Relaxed structures: P63/mmc V2AlC(0001) on P42/mnm ZnF2(100)

10 cells of V2AlC(0001) on 5 of ZnF2(100), with [14-50] along [012]; the film is strained by +3.1% and −1.0% in the plane and −0.7% along its normal. The learned potential PET-MAD placed the film on the substrate, for up to three pairs of terminations. DFT then relaxed up to 6 Å on each side of the interface, with the rest of the substrate held and the rest of the film rigid, and the same atoms of each slab alone.

The interface (20 Al, 20 C, 80 F, 40 V and 40 Zn atoms), relaxed in r2SCAN+rVV10:
200
Lattice="-6.264 4.683 0 -3.132 -9.3659 0 0 0 44.8" pbc="T T F"
F -3.135 -7.641 7.075
F -6.267 -2.958 7.075
F -3.135 -2.958 7.075
F -6.267 1.724 7.075
F -3.135 1.725 7.075
Zn -4.7 -7.06 8.048
Zn -7.832 -2.377 8.048
Zn -4.7 -2.377 8.048
Zn -1.568 -2.377 8.048
Zn -4.7 2.306 8.048
F -6.265 -5.996 8.925
F -3.133 -5.996 8.925
F -6.265 -1.313 8.925
F -3.133 -1.313 8.925
F -6.265 3.37 8.925
F -7.829 -3.709 9.538
F -4.697 -3.709 9.538
F -1.565 -3.709 9.538
F -4.697 0.973 9.538
F -1.565 0.973 9.538
Zn -3.131 -9.36 10.423
Zn -6.263 -4.677 10.423
Zn -3.131 -4.677 10.423
Zn -6.263 0.006 10.423
Zn -3.131 0.006 10.423
F -7.829 -5.619 11.326
F -4.696 -5.619 11.326
F -7.829 -0.936 11.326
F -4.696 -0.935 11.326
F -1.564 -0.935 11.326
F -3.132 -7.956 11.861
F -6.264 -3.273 11.861
F -3.132 -3.273 11.861
F -6.264 1.41 11.861
F -3.132 1.41 11.861
Zn -4.698 -7.024 12.768
Zn -7.83 -2.341 12.768
Zn -4.698 -2.341 12.768
Zn -1.566 -2.341 12.768
Zn -4.698 2.342 12.768
F -6.264 -6.101 13.691
F -3.132 -6.101 13.691
F -6.264 -1.418 13.691
F -3.132 -1.418 13.691
F -6.264 3.265 13.691
F -7.83 -3.76 14.186
F -4.698 -3.759 14.186
F -1.566 -3.76 14.186
F -4.698 0.924 14.186
F -1.566 0.924 14.186
Zn -6.264 -4.683 15.109
Zn -3.132 -4.683 15.109
Zn -6.264 0 15.109
Zn -3.132 0 15.109
Zn 0 0 15.109
F -7.83 -5.606 16.033
F -4.698 -5.606 16.033
F -7.83 -0.924 16.033
F -4.698 -0.923 16.033
F -1.566 -0.923 16.033
F -3.132 -7.948 16.527
F -6.264 -3.265 16.527
F -3.132 -3.265 16.527
F -6.264 1.418 16.527
F -3.132 1.418 16.527
Zn -4.698 -7.024 17.451
Zn -7.83 -2.341 17.451
Zn -4.698 -2.341 17.451
Zn -1.566 -2.341 17.451
Zn -4.698 2.342 17.451
F -6.264 -6.101 18.374
F -3.132 -6.101 18.374
F -6.264 -1.418 18.374
F -3.132 -1.418 18.374
F -6.264 3.265 18.374
F -7.83 -3.76 18.869
F -4.698 -3.759 18.869
F -1.566 -3.76 18.869
F -4.698 0.924 18.869
F -1.566 0.924 18.869
Zn -6.264 -4.683 19.792
Zn -3.132 -4.683 19.792
Zn -6.264 0 19.792
Zn -3.132 0 19.792
Zn 0 0 19.792
F -7.821 -5.53 20.749
F -1.552 -0.848 20.738
F -4.689 -5.541 20.767
F -7.809 -0.92 20.764
F -4.704 -0.881 20.768
F -3.039 -3.21 21.089
F -6.293 1.536 21.093
F -3.092 1.547 21.13
F -3.12 -7.893 21.194
F -6.204 -3.253 21.207
Zn -4.737 2.324 21.993
Zn -4.623 -6.925 22.127
Zn -7.758 -2.392 22.142
Zn -4.584 -2.432 22.166
Zn -1.557 -2.289 22.152
F -3.086 -1.516 23.065
F -6.27 3.324 23.122
F -6.351 -6.232 23.193
F -2.983 -6.23 23.224
F -6.17 -1.633 23.215
F -4.307 -3.998 23.37
F -7.488 0.792 23.405
F -4.705 0.854 23.356
F -7.914 -3.932 23.459
F -1.743 0.988 23.476
Zn -2.773 -4.507 24.437
Zn -5.993 -0.203 24.541
Zn -0.289 0.168 24.503
Zn -7.113 -5.223 24.73
Zn -3.345 1.268 24.719
F -4.417 -6.146 25.542
F -5.114 -3.28 25.61
F -7.845 -2.387 25.594
F -2.823 -1.52 25.603
F -6.389 2.276 25.577
V -3.3 -7.439 26.802
V -6.052 -6.49 26.835
V -1.719 -2.743 26.846
V -4.543 -1.759 26.848
V -7.349 -0.862 26.848
V -5.177 1.024 26.81
V -5.768 3.802 26.822
V -3.94 -4.598 26.867
V -6.692 -3.629 26.883
V -2.344 0.045 26.88
C -4.949 -7.73 27.934
C -2.759 -5.842 27.905
C -8.388 -3.971 27.907
C -3.409 -3.012 27.93
C -1.172 -1.167 27.926
C -3.999 -0.203 27.937
C -6.808 0.713 27.93
C -4.614 2.587 27.906
C -5.588 -4.912 27.952
C -6.209 -2.072 27.959
V -4.424 -6.15 29.014
V -7.251 -5.203 28.993
V -2.232 -4.264 28.978
V -5.042 -3.327 29.027
V -7.888 -2.398 29.013
V -2.856 -1.466 29.022
V -5.672 -0.512 29
V -0.642 0.409 28.992
V -3.473 1.354 29.004
V -6.291 2.284 29.012
Al -3.262 -7.368 31.175
Al -6.081 -6.431 31.175
Al -3.888 -4.558 31.175
Al -6.707 -3.622 31.175
Al -1.696 -2.685 31.175
Al -4.515 -1.748 31.175
Al -7.334 -0.812 31.175
Al -2.322 0.125 31.175
Al -5.141 1.061 31.175
Al -5.768 3.871 31.175
V -4.417 -6.134 33.314
V -7.236 -5.198 33.314
V -2.224 -4.261 33.314
V -5.043 -3.324 33.314
V -7.862 -2.388 33.314
V -2.851 -1.451 33.314
V -5.67 -0.515 33.314
V -0.658 0.422 33.314
V -3.477 1.359 33.314
V -6.296 2.295 33.314
C -4.941 -7.701 34.433
C -2.749 -5.828 34.433
C -5.568 -4.891 34.433
C -8.387 -3.954 34.433
C -3.375 -3.018 34.433
C -6.194 -2.081 34.433
C -1.183 -1.145 34.433
C -4.002 -0.208 34.433
C -6.821 0.729 34.433
C -4.628 2.602 34.433
V -3.274 -7.394 35.543
V -6.093 -6.457 35.543
V -3.901 -4.584 35.543
V -6.719 -3.648 35.543
V -1.708 -2.711 35.543
V -4.527 -1.774 35.543
V -7.346 -0.838 35.543
V -2.334 0.099 35.543
V -5.153 1.035 35.543
V -5.78 3.845 35.543
Al -4.434 -6.162 37.737
Al -7.252 -5.225 37.737
Al -2.241 -4.288 37.737
Al -5.06 -3.352 37.737
Al -7.879 -2.415 37.737
Al -2.868 -1.479 37.737
Al -5.686 -0.542 37.737
Al -0.675 0.395 37.737
Al -3.494 1.331 37.737
Al -6.313 2.268 37.737

The strained slab of P63/mmc V2AlC(0001) alone (20 Al, 20 C and 40 V atoms), relaxed in r2SCAN+rVV10:
80
Lattice="-6.264 4.683 0 -3.132 -9.3659 0 0 0 24" pbc="T T F"
V -3.175 -7.32 6.546
V -5.994 -6.383 6.546
V -3.802 -4.51 6.546
V -6.621 -3.573 6.546
V -1.609 -2.637 6.546
V -4.428 -1.7 6.546
V -7.247 -0.763 6.546
V -2.236 0.173 6.546
V -5.055 1.11 6.546
V -5.681 3.92 6.546
C -4.839 -7.616 7.574
C -2.646 -5.742 7.574
C -5.465 -4.806 7.574
C -8.284 -3.869 7.574
C -3.273 -2.933 7.574
C -6.091 -1.996 7.574
C -1.08 -1.059 7.574
C -3.899 -0.123 7.574
C -6.718 0.814 7.574
C -4.526 2.687 7.574
V -3.684 -8.853 8.717
V -4.311 -6.043 8.717
V -7.129 -5.107 8.717
V -2.118 -4.17 8.717
V -4.937 -3.233 8.717
V -7.756 -2.297 8.717
V -2.744 -1.36 8.717
V -5.563 -0.424 8.717
V -3.371 1.45 8.717
V -6.19 2.386 8.717
Al -3.158 -7.273 10.874
Al -5.977 -6.337 10.874
Al -3.784 -4.463 10.874
Al -6.603 -3.527 10.874
Al -1.592 -2.59 10.874
Al -4.411 -1.654 10.874
Al -7.229 -0.717 10.874
Al -2.218 0.22 10.874
Al -5.037 1.156 10.874
Al -5.663 3.966 10.874
V -3.686 -8.849 13.014
V -4.313 -6.04 13.014
V -7.132 -5.103 13.014
V -2.12 -4.166 13.014
V -4.939 -3.23 13.014
V -7.758 -2.293 13.014
V -2.747 -1.356 13.014
V -5.566 -0.42 13.014
V -3.373 1.453 13.014
V -6.192 2.39 13.014
C -4.837 -7.606 14.133
C -2.645 -5.733 14.133
C -5.464 -4.796 14.133
C -8.283 -3.86 14.133
C -3.271 -2.923 14.133
C -6.09 -1.987 14.133
C -1.079 -1.05 14.133
C -3.898 -0.113 14.133
C -6.717 0.823 14.133
C -4.524 2.696 14.133
V -3.17 -7.299 15.242
V -5.989 -6.363 15.242
V -3.796 -4.49 15.242
V -6.615 -3.553 15.242
V -1.604 -2.616 15.242
V -4.423 -1.68 15.242
V -7.242 -0.743 15.242
V -2.23 0.193 15.242
V -5.049 1.13 15.242
V -5.676 3.94 15.242
Al -3.703 -8.877 17.437
Al -4.329 -6.067 17.437
Al -7.148 -5.13 17.437
Al -2.137 -4.194 17.437
Al -4.956 -3.257 17.437
Al -7.775 -2.32 17.437
Al -2.763 -1.384 17.437
Al -5.582 -0.447 17.437
Al -3.39 1.426 17.437
Al -6.209 2.362 17.437

The interface (20 Al, 20 C, 80 F, 40 V and 40 Zn atoms), relaxed in r2SCAN+rVV10:
200
Lattice="-6.264 4.683 0 -3.132 -9.3659 0 0 0 44.8" pbc="T T F"
F -3.135 -7.641 7.038
F -6.267 -2.958 7.038
F -3.135 -2.958 7.038
F -6.267 1.724 7.038
F -3.135 1.725 7.038
Zn -4.7 -7.06 8.012
Zn -7.832 -2.377 8.012
Zn -4.7 -2.377 8.012
Zn -1.568 -2.377 8.012
Zn -4.7 2.306 8.012
F -6.265 -5.996 8.888
F -3.133 -5.996 8.888
F -6.265 -1.313 8.888
F -3.133 -1.313 8.888
F -6.265 3.37 8.888
F -7.829 -3.709 9.502
F -4.697 -3.709 9.502
F -1.565 -3.709 9.502
F -4.697 0.973 9.502
F -1.565 0.973 9.502
Zn -3.131 -9.36 10.387
Zn -6.263 -4.677 10.387
Zn -3.131 -4.677 10.387
Zn -6.263 0.006 10.387
Zn -3.131 0.006 10.387
F -7.829 -5.619 11.29
F -4.696 -5.619 11.29
F -7.829 -0.936 11.29
F -4.696 -0.935 11.29
F -1.564 -0.935 11.29
F -3.132 -7.956 11.825
F -6.264 -3.273 11.825
F -3.132 -3.273 11.825
F -6.264 1.41 11.825
F -3.132 1.41 11.825
Zn -4.698 -7.024 12.731
Zn -7.83 -2.341 12.731
Zn -4.698 -2.341 12.731
Zn -1.566 -2.341 12.731
Zn -4.698 2.342 12.731
F -6.264 -6.101 13.655
F -3.132 -6.101 13.655
F -6.264 -1.418 13.655
F -3.132 -1.418 13.655
F -6.264 3.265 13.655
F -7.83 -3.76 14.149
F -4.698 -3.759 14.149
F -1.566 -3.76 14.149
F -4.698 0.924 14.149
F -1.566 0.924 14.149
Zn -6.264 -4.683 15.073
Zn -3.132 -4.683 15.073
Zn -6.264 0 15.073
Zn -3.132 0 15.073
Zn 0 0 15.073
F -7.83 -5.606 15.996
F -4.698 -5.606 15.996
F -7.83 -0.924 15.996
F -4.698 -0.923 15.996
F -1.566 -0.923 15.996
F -3.132 -7.948 16.491
F -6.264 -3.265 16.491
F -3.132 -3.265 16.491
F -6.264 1.418 16.491
F -3.132 1.418 16.491
Zn -4.698 -7.024 17.414
Zn -7.83 -2.341 17.414
Zn -4.698 -2.341 17.414
Zn -1.566 -2.341 17.414
Zn -4.698 2.342 17.414
F -6.264 -6.101 18.338
F -3.132 -6.101 18.338
F -6.264 -1.418 18.338
F -3.132 -1.418 18.338
F -6.264 3.265 18.338
F -7.83 -3.76 18.832
F -4.698 -3.759 18.832
F -1.566 -3.76 18.832
F -4.698 0.924 18.832
F -1.566 0.924 18.832
Zn -6.264 -4.683 19.756
Zn -3.132 -4.683 19.756
Zn -6.264 0 19.756
Zn -3.132 0 19.756
Zn 0 0 19.756
F -7.849 -5.577 20.695
F -4.686 -5.592 20.703
F -7.839 -0.942 20.675
F -4.704 -0.928 20.671
F -1.56 -0.902 20.674
F -3.114 -3.194 21.084
F -3.142 1.482 21.138
F -3.165 -7.957 21.17
F -6.281 -3.324 21.194
F -6.259 1.416 21.237
Zn -4.728 -7.018 22.14
Zn -7.878 -2.431 22.065
Zn -4.662 -2.415 22.059
Zn -1.596 -2.264 22.099
Zn -4.678 2.423 22.116
F -6.283 -1.498 22.872
F -6.253 -6.024 23.044
F -3.176 -1.369 23
F -3.126 -6.221 23.092
F -6.292 3.224 23.126
F -1.727 -3.908 23.27
F -4.608 -3.893 23.443
F -1.593 0.75 23.387
F -4.598 0.883 23.403
F -7.866 -3.829 23.622
Zn -6.289 0.127 23.905
Zn -3.114 -4.757 24.553
Zn -6.189 -4.611 24.553
Zn -3.096 0.019 24.56
Zn -0.075 0.031 24.562
F -4.865 -6.832 25.314
F -3.119 -2.475 25.3
F -5.909 -1.267 25.336
F -6.564 1.456 25.349
F -4.542 3.159 25.298
Al -2.541 -5.223 26.938
Al -4.725 -7.03 27.006
Al -5.466 -4.236 26.963
Al -8.208 -3.345 27.037
Al -3.186 -2.361 27.002
Al -0.955 -0.385 26.955
Al -3.708 0.396 26.974
Al -4.382 3.241 27.022
Al -6.018 -1.428 27.06
Al -6.616 1.404 27.068
V -3.716 -3.963 29.048
V -1.5 -2.046 29.033
V -4.927 1.658 29.047
V -3.066 -6.76 29.075
V -5.878 -5.814 29.075
V -8.679 -4.891 29.098
V -6.525 -3.005 29.097
V -4.317 -1.135 29.061
V -7.158 -0.196 29.056
V -2.101 0.744 29.079
C -3.582 -8.331 30.199
C -4.219 -5.518 30.19
C -7.031 -4.583 30.205
C -2.038 -3.632 30.158
C -4.845 -2.705 30.178
C -7.671 -1.763 30.193
C -2.651 -0.829 30.18
C -5.478 0.102 30.171
C -3.275 1.973 30.18
C -6.095 2.9 30.173
V -4.744 -7.088 31.303
V -2.556 -5.206 31.295
V -5.37 -4.274 31.303
V -8.194 -3.339 31.314
V -3.182 -2.405 31.285
V -6.002 -1.461 31.296
V -0.986 -0.541 31.297
V -3.811 0.404 31.293
V -6.633 1.342 31.284
V -4.429 3.205 31.299
Al -3.087 -6.807 33.441
Al -5.906 -5.87 33.441
Al -8.725 -4.933 33.441
Al -3.714 -3.997 33.441
Al -6.532 -3.06 33.441
Al -1.521 -2.123 33.441
Al -4.34 -1.187 33.441
Al -7.159 -0.25 33.441
Al -2.147 0.686 33.441
Al -4.966 1.623 33.441
V -4.751 -7.105 35.589
V -2.558 -5.232 35.589
V -5.377 -4.295 35.589
V -8.196 -3.358 35.589
V -3.185 -2.422 35.589
V -6.004 -1.485 35.589
V -0.992 -0.549 35.589
V -3.811 0.388 35.589
V -6.63 1.325 35.589
V -4.438 3.198 35.589
C -3.598 -8.347 36.707
C -4.224 -5.537 36.707
C -7.043 -4.601 36.707
C -2.032 -3.664 36.707
C -4.851 -2.728 36.707
C -7.67 -1.791 36.707
C -2.658 -0.854 36.707
C -5.477 0.082 36.707
C -3.285 1.955 36.707
C -6.104 2.892 36.707
V -3.072 -6.776 37.752
V -5.891 -5.839 37.752
V -8.71 -4.903 37.752
V -3.699 -3.966 37.752
V -6.517 -3.03 37.752
V -1.506 -2.093 37.752
V -4.325 -1.156 37.752
V -7.144 -0.22 37.752
V -2.133 0.717 37.752
V -4.951 1.653 37.752

The strained slab of P63/mmc V2AlC(0001) alone (20 Al, 20 C and 40 V atoms), relaxed in r2SCAN+rVV10:
80
Lattice="-6.264 4.683 0 -3.132 -9.3659 0 0 0 24" pbc="T T F"
Al -4.746 -7.041 6.634
Al -2.554 -5.168 6.634
Al -5.373 -4.232 6.634
Al -8.192 -3.295 6.634
Al -3.18 -2.358 6.634
Al -5.999 -1.422 6.634
Al -0.988 -0.485 6.634
Al -3.807 0.451 6.634
Al -6.626 1.388 6.634
Al -4.433 3.261 6.634
V -3.082 -6.741 8.767
V -5.9 -5.805 8.767
V -8.719 -4.868 8.767
V -3.708 -3.931 8.767
V -6.527 -2.995 8.767
V -1.516 -2.058 8.767
V -4.334 -1.122 8.767
V -7.153 -0.185 8.767
V -2.142 0.752 8.767
V -4.961 1.688 8.767
C -3.61 -8.317 9.877
C -4.236 -5.507 9.877
C -7.055 -4.57 9.877
C -2.044 -3.634 9.877
C -4.862 -2.697 9.877
C -7.681 -1.761 9.877
C -2.67 -0.824 9.877
C -5.489 0.113 9.878
C -3.296 1.986 9.877
C -6.115 2.922 9.877
V -4.763 -7.078 10.984
V -2.571 -5.205 10.984
V -5.389 -4.268 10.984
V -8.208 -3.332 10.984
V -3.197 -2.395 10.984
V -6.016 -1.458 10.984
V -1.005 -0.522 10.984
V -3.824 0.415 10.984
V -6.642 1.351 10.984
V -4.45 3.225 10.984
Al -3.104 -6.795 13.125
Al -5.923 -5.858 13.125
Al -8.741 -4.922 13.125
Al -3.73 -3.985 13.125
Al -6.549 -3.048 13.125
Al -1.538 -2.112 13.125
Al -4.357 -1.175 13.125
Al -7.175 -0.239 13.125
Al -2.164 0.698 13.125
Al -4.983 1.635 13.125
V -4.768 -7.093 15.273
V -2.575 -5.22 15.273
V -5.394 -4.283 15.273
V -8.213 -3.347 15.273
V -3.201 -2.41 15.273
V -6.02 -1.474 15.273
V -1.009 -0.537 15.273
V -3.828 0.4 15.273
V -6.647 1.336 15.273
V -4.454 3.209 15.273
C -3.615 -8.336 16.391
C -4.241 -5.526 16.391
C -7.06 -4.589 16.391
C -2.049 -3.653 16.391
C -4.867 -2.716 16.391
C -7.686 -1.779 16.391
C -2.675 -0.843 16.391
C -5.494 0.094 16.391
C -3.301 1.967 16.391
C -6.12 2.904 16.391
V -3.089 -6.764 17.436
V -5.908 -5.828 17.436
V -8.727 -4.891 17.436
V -3.715 -3.954 17.436
V -6.534 -3.018 17.436
V -1.523 -2.081 17.436
V -4.342 -1.145 17.436
V -7.16 -0.208 17.436
V -2.149 0.728 17.436
V -4.968 1.665 17.436
